Relaxed structures: P63/mmc Tm(0001) on P3121 Te(10-10)

10 cells of Tm(0001) on 4 of Te(10-10), with [1-100] along [0001]; the film is strained by +0.7% and −3.2% in the plane and +1.1% along its normal. The learned potential PET-MAD placed the film on the substrate, for up to three pairs of terminations. DFT then relaxed up to 6 Å on each side of the interface, with the rest of the substrate held and the rest of the film rigid, and the same atoms of each slab alone.

The interface (Te72Tm50), relaxed in r2SCAN+rVV10:
122
Lattice="0 5.9503 0 -17.8663 0 0 0 0 50.4" pbc="T T F"
Te -15.118 5.838 7.339
Te -10.651 5.838 7.339
Te -6.184 5.838 7.339
Te -1.718 5.838 7.339
Te -16.798 1.902 8.252
Te -12.331 1.902 8.252
Te -7.864 1.902 8.252
Te -3.398 1.902 8.252
Te -15.049 3.876 9.364
Te -10.583 3.876 9.364
Te -6.116 3.876 9.364
Te -1.65 3.876 9.364
Te -17.294 5.936 11.26
Te -12.827 5.936 11.26
Te -8.361 5.936 11.26
Te -3.894 5.936 11.26
Te -14.585 1.983 12.273
Te -10.118 1.983 12.273
Te -5.651 1.983 12.273
Te -1.185 1.983 12.273
Te -17.274 3.967 13.299
Te -12.807 3.967 13.299
Te -8.341 3.967 13.299
Te -3.874 3.967 13.299
Te -15.041 0 15.115
Te -10.574 0 15.115
Te -6.107 0 15.115
Te -1.641 0 15.115
Te -16.818 1.983 16.141
Te -12.351 1.983 16.141
Te -7.885 1.983 16.141
Te -3.418 1.983 16.141
Te -15.041 3.967 17.167
Te -10.574 3.967 17.167
Te -6.107 3.967 17.167
Te -1.641 3.967 17.167
Te -17.274 0 18.983
Te -12.807 0 18.983
Te -8.341 0 18.983
Te -3.874 0 18.983
Te -14.585 1.983 20.009
Te -10.118 1.983 20.009
Te -5.651 1.983 20.009
Te -1.185 1.983 20.009
Te -17.274 3.967 21.035
Te -12.807 3.967 21.035
Te -8.341 3.967 21.035
Te -3.874 3.967 21.035
Te -15.041 0 22.851
Te -10.574 0 22.851
Te -6.107 0 22.851
Te -1.641 0 22.851
Te -16.818 1.983 23.877
Te -12.351 1.983 23.877
Te -7.885 1.983 23.877
Te -3.418 1.983 23.877
Te -14.61 4.483 25.096
Te -10.12 4.532 25.127
Te -5.644 4.48 25.089
Te -1.202 4.484 25.101
Te -17.58 0.781 26.162
Te -13.152 0.805 26.173
Te -8.553 0.797 26.205
Te -4.123 0.778 26.174
Te -17.479 3.017 29.144
Te -1.688 0.583 29.194
Te -6.053 1.881 29.214
Te -12.891 3.643 29.182
Te -8.656 4.806 29.178
Te -15.072 5.936 29.18
Te -10.996 1.355 29.291
Te -3.615 4.251 29.275
Tm -6.252 5.302 30.783
Tm -8.44 2.331 30.868
Tm -15.205 2.628 30.95
Tm -17.313 5.592 31.079
Tm -1.274 2.68 31.544
Tm -10.127 5.524 31.646
Tm -13.482 5.62 31.635
Tm -4.635 2.581 31.699
Tm -11.822 2.631 31.838
Tm -2.888 5.646 31.814
Tm -17.183 1.655 34.137
Tm -8.183 4.543 34.118
Tm -6.564 1.576 34.153
Tm -13.705 1.729 34.248
Tm -15.448 4.621 34.152
Tm -4.769 4.691 34.247
Tm -9.983 1.684 34.264
Tm -1.065 4.696 34.258
Tm -2.895 1.781 34.355
Tm -11.834 4.743 34.365
Tm -15.423 2.617 36.963
Tm -11.85 2.617 36.963
Tm -8.277 2.617 36.963
Tm -4.704 2.617 36.963
Tm -1.13 2.617 36.963
Tm -17.21 5.592 36.963
Tm -13.637 5.592 36.963
Tm -10.064 5.592 36.963
Tm -6.49 5.592 36.963
Tm -2.917 5.592 36.963
Tm -17.21 1.675 39.893
Tm -13.637 1.675 39.893
Tm -10.064 1.675 39.893
Tm -6.491 1.675 39.893
Tm -2.917 1.675 39.893
Tm -15.424 4.65 39.893
Tm -11.851 4.65 39.893
Tm -8.277 4.65 39.893
Tm -4.704 4.65 39.893
Tm -1.131 4.65 39.893
Tm -15.424 2.618 42.706
Tm -11.851 2.618 42.706
Tm -8.278 2.618 42.706
Tm -4.705 2.618 42.706
Tm -1.131 2.618 42.706
Tm -17.211 5.593 42.706
Tm -13.638 5.593 42.706
Tm -10.065 5.593 42.706
Tm -6.491 5.593 42.706
Tm -2.918 5.593 42.706

The strained slab of P63/mmc Tm(0001) alone (Tm50), relaxed in r2SCAN+rVV10:
50
Lattice="0 5.9503 0 -17.8663 0 0 0 0 25.6" pbc="T T F"
Tm -15.552 2.465 7.294
Tm -11.978 2.464 7.299
Tm -8.405 2.464 7.302
Tm -4.832 2.464 7.299
Tm -1.259 2.465 7.297
Tm -17.338 5.44 7.296
Tm -13.766 5.44 7.296
Tm -10.192 5.44 7.293
Tm -6.619 5.44 7.29
Tm -3.045 5.44 7.295
Tm -17.338 1.542 10.028
Tm -13.765 1.542 10.028
Tm -10.192 1.542 10.03
Tm -6.618 1.541 10.03
Tm -3.045 1.542 10.029
Tm -15.552 4.516 10.027
Tm -11.978 4.517 10.027
Tm -8.405 4.517 10.027
Tm -4.832 4.517 10.026
Tm -1.259 4.517 10.028
Tm -15.551 2.492 12.812
Tm -11.977 2.492 12.812
Tm -8.404 2.492 12.812
Tm -4.831 2.492 12.812
Tm -1.258 2.492 12.812
Tm -17.337 5.467 12.812
Tm -13.764 5.467 12.812
Tm -10.191 5.467 12.812
Tm -6.618 5.467 12.812
Tm -3.044 5.467 12.812
Tm -17.338 1.55 15.743
Tm -13.764 1.55 15.743
Tm -10.191 1.55 15.743
Tm -6.618 1.55 15.743
Tm -3.045 1.55 15.743
Tm -15.551 4.525 15.743
Tm -11.978 4.525 15.743
Tm -8.405 4.525 15.743
Tm -4.831 4.525 15.743
Tm -1.258 4.525 15.743
Tm -15.552 2.493 18.555
Tm -11.978 2.493 18.555
Tm -8.405 2.493 18.555
Tm -4.832 2.493 18.555
Tm -1.259 2.493 18.555
Tm -17.338 5.468 18.555
Tm -13.765 5.468 18.555
Tm -10.192 5.468 18.555
Tm -6.619 5.468 18.555
Tm -3.045 5.468 18.555
